Relaxed structures from a DFT study of HCl adsorbed on Al-terminated γ-TiAl(110)

They can include metastable forms and reference structures, such as a clean host or a free molecule. Learned potentials proposed many of the starting structures, and made any amorphous part.

A slab (Al48ClHTi36), relaxed in rev-vdW-DF2 with the first 48 atoms held:
86
Lattice="12.1905 0 0 -4.0635 11.2331 0 0 0 25" pbc="T T F"
Al 0 1.404 6
Al 4.064 1.404 6
Al 8.127 1.404 6
Al 0 4.212 6
Al 4.064 4.212 6
Al 8.127 4.212 6
Al 0 7.021 6
Al 4.064 7.021 6
Al 8.127 7.021 6
Al 0 9.829 6
Al 4.064 9.829 6
Al 8.127 9.829 6
Ti 2.032 0 7.404
Ti 6.095 0 7.404
Ti 10.159 0 7.404
Ti 2.032 2.808 7.404
Ti 6.095 2.808 7.404
Ti 10.159 2.808 7.404
Ti -2.032 5.617 7.404
Ti 2.032 5.617 7.404
Ti 6.095 5.617 7.404
Ti -2.032 8.425 7.404
Ti 2.032 8.425 7.404
Ti 6.095 8.425 7.404
Al 0 1.404 8.808
Al 4.064 1.404 8.808
Al 8.127 1.404 8.808
Al 0 4.212 8.808
Al 4.064 4.212 8.808
Al 8.127 4.212 8.808
Al 0 7.021 8.808
Al 4.064 7.021 8.808
Al 8.127 7.021 8.808
Al 0 9.829 8.808
Al 4.064 9.829 8.808
Al 8.127 9.829 8.808
Ti 2.032 0 10.212
Ti 6.095 0 10.212
Ti 10.159 0 10.212
Ti 2.032 2.808 10.212
Ti 6.095 2.808 10.212
Ti 10.159 2.808 10.212
Ti -2.032 5.617 10.212
Ti 2.032 5.617 10.212
Ti 6.095 5.617 10.212
Ti -2.032 8.425 10.212
Ti 2.032 8.425 10.212
Ti 6.095 8.425 10.212
Al 0.002 1.407 11.637
Al 4.064 1.404 11.637
Al 8.125 1.401 11.637
Al 0.001 4.215 11.639
Al 4.063 4.215 11.638
Al 8.126 4.208 11.633
Al -0.001 7.02 11.636
Al 4.065 7.021 11.636
Al 8.127 7.021 11.631
Al 0 9.827 11.639
Al 4.062 9.827 11.639
Al 8.128 9.834 11.633
Ti 2.034 0.005 13.048
Ti 10.16 0.002 13.049
Ti 6.094 2.804 13.048
Ti 10.158 2.806 13.049
Ti 6.106 5.614 13.042
Ti 10.147 5.613 13.043
Ti -2.043 8.428 13.042
Ti 6.107 8.428 13.043
Ti 2.034 2.817 13.054
Ti 2.033 5.627 13.066
Ti 2.031 8.415 13.066
Ti 2.029 11.224 13.054
Al 0.002 1.409 14.37
Al 4.063 1.404 14.373
Al 8.126 1.4 14.37
Al -0.007 4.217 14.372
Al 4.073 4.217 14.373
Al 8.125 4.207 14.37
Al -0.037 7.02 14.361
Al 4.101 7.021 14.361
Al 8.127 7.021 14.37
Al -0.009 9.824 14.373
Al 4.071 9.825 14.372
Al 8.129 9.834 14.37
H 2.026 7.006 16.15
Cl 2.021 7.006 17.475

A slab (Al48ClHTi36), relaxed in rev-vdW-DF2 with the first 48 atoms held:
86
Lattice="12.1905 0 0 -4.0635 11.2331 0 0 0 25" pbc="T T F"
Al 0 1.404 6
Al 4.064 1.404 6
Al 8.127 1.404 6
Al 0 4.212 6
Al 4.064 4.212 6
Al 8.127 4.212 6
Al 0 7.021 6
Al 4.064 7.021 6
Al 8.127 7.021 6
Al 0 9.829 6
Al 4.064 9.829 6
Al 8.127 9.829 6
Ti 2.032 0 7.404
Ti 6.095 0 7.404
Ti 10.159 0 7.404
Ti 2.032 2.808 7.404
Ti 6.095 2.808 7.404
Ti 10.159 2.808 7.404
Ti -2.032 5.617 7.404
Ti 2.032 5.617 7.404
Ti 6.095 5.617 7.404
Ti -2.032 8.425 7.404
Ti 2.032 8.425 7.404
Ti 6.095 8.425 7.404
Al 0 1.404 8.808
Al 4.064 1.404 8.808
Al 8.127 1.404 8.808
Al 0 4.212 8.808
Al 4.064 4.212 8.808
Al 8.127 4.212 8.808
Al 0 7.021 8.808
Al 4.064 7.021 8.808
Al 8.127 7.021 8.808
Al 0 9.829 8.808
Al 4.064 9.829 8.808
Al 8.127 9.829 8.808
Ti 2.032 0 10.212
Ti 6.095 0 10.212
Ti 10.159 0 10.212
Ti 2.032 2.808 10.212
Ti 6.095 2.808 10.212
Ti 10.159 2.808 10.212
Ti -2.032 5.617 10.212
Ti 2.032 5.617 10.212
Ti 6.095 5.617 10.212
Ti -2.032 8.425 10.212
Ti 2.032 8.425 10.212
Ti 6.095 8.425 10.212
Al 0 1.405 11.637
Al 4.063 1.402 11.634
Al 8.127 1.405 11.637
Al 0 4.212 11.636
Al 4.064 4.214 11.634
Al 8.127 4.212 11.636
Al 0 7.02 11.638
Al 4.064 7.023 11.636
Al 8.127 7.02 11.637
Al -0.001 9.827 11.637
Al 4.064 9.83 11.637
Al 8.127 9.83 11.637
Ti 2.033 -0.001 13.049
Ti 6.093 -0.001 13.049
Ti 2.04 2.808 13.045
Ti 6.087 2.808 13.044
Ti 2.035 5.618 13.049
Ti 6.093 5.618 13.048
Ti 2.032 8.425 13.05
Ti 6.097 8.428 13.05
Ti 10.16 0.004 13.051
Ti 10.159 2.81 13.057
Ti 10.158 5.612 13.053
Ti -2.034 8.422 13.05
Al 0.009 1.406 14.368
Al 4.063 1.403 14.371
Al 8.119 1.406 14.368
Al 0.012 4.212 14.366
Al 4.064 4.214 14.371
Al 8.114 4.211 14.367
Al 0.001 7.018 14.372
Al 4.065 7.023 14.37
Al 8.125 7.019 14.373
Al -0.001 9.827 14.37
Al 4.064 9.832 14.372
Al 8.128 9.831 14.373
H 10.158 2.96 16.23
Cl 10.16 2.946 17.547

A slab (Al48ClHTi36), relaxed in rev-vdW-DF2 with the first 48 atoms held:
86
Lattice="12.1905 0 0 -4.0635 11.2331 0 0 0 25" pbc="T T F"
Al 0 1.404 6
Al 4.064 1.404 6
Al 8.127 1.404 6
Al 0 4.212 6
Al 4.064 4.212 6
Al 8.127 4.212 6
Al 0 7.021 6
Al 4.064 7.021 6
Al 8.127 7.021 6
Al 0 9.829 6
Al 4.064 9.829 6
Al 8.127 9.829 6
Ti 2.032 0 7.404
Ti 6.095 0 7.404
Ti 10.159 0 7.404
Ti 2.032 2.808 7.404
Ti 6.095 2.808 7.404
Ti 10.159 2.808 7.404
Ti -2.032 5.617 7.404
Ti 2.032 5.617 7.404
Ti 6.095 5.617 7.404
Ti -2.032 8.425 7.404
Ti 2.032 8.425 7.404
Ti 6.095 8.425 7.404
Al 0 1.404 8.808
Al 4.064 1.404 8.808
Al 8.127 1.404 8.808
Al 0 4.212 8.808
Al 4.064 4.212 8.808
Al 8.127 4.212 8.808
Al 0 7.021 8.808
Al 4.064 7.021 8.808
Al 8.127 7.021 8.808
Al 0 9.829 8.808
Al 4.064 9.829 8.808
Al 8.127 9.829 8.808
Ti 2.032 0 10.212
Ti 6.095 0 10.212
Ti 10.159 0 10.212
Ti 2.032 2.808 10.212
Ti 6.095 2.808 10.212
Ti 10.159 2.808 10.212
Ti -2.032 5.617 10.212
Ti 2.032 5.617 10.212
Ti 6.095 5.617 10.212
Ti -2.032 8.425 10.212
Ti 2.032 8.425 10.212
Ti 6.095 8.425 10.212
Al 0 1.402 11.639
Al 4.062 1.402 11.639
Al 8.128 1.409 11.633
Al 0 4.212 11.637
Al 4.062 4.209 11.637
Al 8.129 4.216 11.637
Al 0 7.023 11.638
Al 4.063 7.016 11.633
Al 8.128 7.023 11.639
Al 0.001 9.829 11.636
Al 4.064 9.829 11.631
Al 8.126 9.829 11.636
Ti 6.107 0.003 13.043
Ti 10.148 0.003 13.042
Ti 6.097 2.81 13.048
Ti 10.16 2.813 13.048
Ti 2.03 5.612 13.048
Ti 6.094 5.615 13.048
Ti 2.043 8.422 13.042
Ti 6.083 8.421 13.043
Ti 2.029 2.799 13.054
Ti -2.029 5.625 13.054
Ti -2.031 8.435 13.066
Ti -2.032 11.223 13.066
Al -0.009 1.399 14.373
Al 4.071 1.4 14.372
Al 8.129 1.409 14.37
Al 0 4.212 14.373
Al 4.062 4.208 14.37
Al 8.129 4.217 14.37
Al 0.009 7.025 14.373
Al 4.062 7.015 14.37
Al 8.12 7.025 14.372
Al 0.037 9.83 14.361
Al 4.063 9.829 14.37
Al 8.09 9.828 14.361
H -2.03 9.771 16.151
Cl -2.025 9.763 17.476

A slab (Al48ClHTi36), relaxed in rev-vdW-DF2 with the first 48 atoms held:
86
Lattice="12.1905 0 0 -4.0635 11.2331 0 0 0 25" pbc="T T F"
Al 0 1.404 6
Al 4.064 1.404 6
Al 8.127 1.404 6
Al 0 4.212 6
Al 4.064 4.212 6
Al 8.127 4.212 6
Al 0 7.021 6
Al 4.064 7.021 6
Al 8.127 7.021 6
Al 0 9.829 6
Al 4.064 9.829 6
Al 8.127 9.829 6
Ti 2.032 0 7.404
Ti 6.095 0 7.404
Ti 10.159 0 7.404
Ti 2.032 2.808 7.404
Ti 6.095 2.808 7.404
Ti 10.159 2.808 7.404
Ti -2.032 5.617 7.404
Ti 2.032 5.617 7.404
Ti 6.095 5.617 7.404
Ti -2.032 8.425 7.404
Ti 2.032 8.425 7.404
Ti 6.095 8.425 7.404
Al 0 1.404 8.808
Al 4.064 1.404 8.808
Al 8.127 1.404 8.808
Al 0 4.212 8.808
Al 4.064 4.212 8.808
Al 8.127 4.212 8.808
Al 0 7.021 8.808
Al 4.064 7.021 8.808
Al 8.127 7.021 8.808
Al 0 9.829 8.808
Al 4.064 9.829 8.808
Al 8.127 9.829 8.808
Ti 2.032 0 10.212
Ti 6.095 0 10.212
Ti 10.159 0 10.212
Ti 2.032 2.808 10.212
Ti 6.095 2.808 10.212
Ti 10.159 2.808 10.212
Ti -2.032 5.617 10.212
Ti 2.032 5.617 10.212
Ti 6.095 5.617 10.212
Ti -2.032 8.425 10.212
Ti 2.032 8.425 10.212
Ti 6.095 8.425 10.212
Al 0 1.405 11.637
Al 4.064 1.402 11.634
Al 8.127 1.405 11.636
Al 0 4.212 11.637
Al 4.064 4.214 11.634
Al 8.127 4.212 11.636
Al -0.001 7.019 11.638
Al 4.064 7.023 11.636
Al 8.127 7.02 11.637
Al -0.001 9.827 11.636
Al 4.064 9.83 11.637
Al 8.127 9.83 11.637
Ti 2.034 -0.001 13.049
Ti 2.041 2.808 13.044
Ti 6.088 2.808 13.045
Ti 2.035 5.617 13.049
Ti 6.094 5.618 13.048
Ti 2.032 8.424 13.05
Ti 6.097 8.428 13.05
Ti 2.03 11.232 13.048
Ti 10.159 0.004 13.052
Ti 10.158 2.809 13.058
Ti 10.157 5.612 13.053
Ti -2.033 8.422 13.05
Al 0.01 1.406 14.368
Al 4.064 1.402 14.371
Al 8.117 1.405 14.368
Al 0.012 4.211 14.367
Al 4.065 4.214 14.371
Al 8.114 4.211 14.367
Al 0.001 7.018 14.372
Al 4.065 7.023 14.37
Al 8.125 7.019 14.373
Al -0.001 9.826 14.37
Al 4.063 9.831 14.372
Al 8.129 9.831 14.373
H 10.181 2.891 16.231
Cl 10.135 2.887 17.547

A slab (Al48ClHTi36), relaxed in rev-vdW-DF2 with the first 48 atoms held:
86
Lattice="12.1905 0 0 -4.0635 11.2331 0 0 0 25" pbc="T T F"
Al 0 1.404 6
Al 4.064 1.404 6
Al 8.127 1.404 6
Al 0 4.212 6
Al 4.064 4.212 6
Al 8.127 4.212 6
Al 0 7.021 6
Al 4.064 7.021 6
Al 8.127 7.021 6
Al 0 9.829 6
Al 4.064 9.829 6
Al 8.127 9.829 6
Ti 2.032 0 7.404
Ti 6.095 0 7.404
Ti 10.159 0 7.404
Ti 2.032 2.808 7.404
Ti 6.095 2.808 7.404
Ti 10.159 2.808 7.404
Ti -2.032 5.617 7.404
Ti 2.032 5.617 7.404
Ti 6.095 5.617 7.404
Ti -2.032 8.425 7.404
Ti 2.032 8.425 7.404
Ti 6.095 8.425 7.404
Al 0 1.404 8.808
Al 4.064 1.404 8.808
Al 8.127 1.404 8.808
Al 0 4.212 8.808
Al 4.064 4.212 8.808
Al 8.127 4.212 8.808
Al 0 7.021 8.808
Al 4.064 7.021 8.808
Al 8.127 7.021 8.808
Al 0 9.829 8.808
Al 4.064 9.829 8.808
Al 8.127 9.829 8.808
Ti 2.032 0 10.212
Ti 6.095 0 10.212
Ti 10.159 0 10.212
Ti 2.032 2.808 10.212
Ti 6.095 2.808 10.212
Ti 10.159 2.808 10.212
Ti -2.032 5.617 10.212
Ti 2.032 5.617 10.212
Ti 6.095 5.617 10.212
Ti -2.032 8.425 10.212
Ti 2.032 8.425 10.212
Ti 6.095 8.425 10.212
Al 0 1.406 11.639
Al 4.063 1.4 11.633
Al 8.128 1.407 11.639
Al 0.002 4.213 11.636
Al 4.064 4.213 11.631
Al 8.126 4.212 11.636
Al -0.001 7.019 11.639
Al 4.064 7.025 11.633
Al 8.127 7.019 11.638
Al -0.002 9.826 11.637
Al 4.065 9.832 11.637
Al 8.127 9.829 11.637
Ti 2.042 2.806 13.043
Ti 6.083 2.805 13.043
Ti 2.044 5.62 13.043
Ti 6.084 5.619 13.042
Ti 2.033 8.427 13.049
Ti 6.097 8.43 13.048
Ti -2.033 11.229 13.048
Ti 2.03 11.232 13.049
Ti 10.162 0.009 13.054
Ti 10.16 2.819 13.066
Ti 10.158 5.606 13.066
Ti -2.035 8.416 13.054
Al 0.009 1.409 14.373
Al 4.062 1.399 14.37
Al 8.12 1.409 14.372
Al 0.038 4.213 14.361
Al 4.063 4.213 14.37
Al 8.091 4.212 14.361
Al 0.008 7.017 14.372
Al 4.065 7.026 14.37
Al 8.118 7.016 14.373
Al -0.001 9.825 14.37
Al 4.065 9.834 14.37
Al 8.127 9.829 14.373
H 10.16 4.344 16.149
Cl 10.196 4.358 17.474
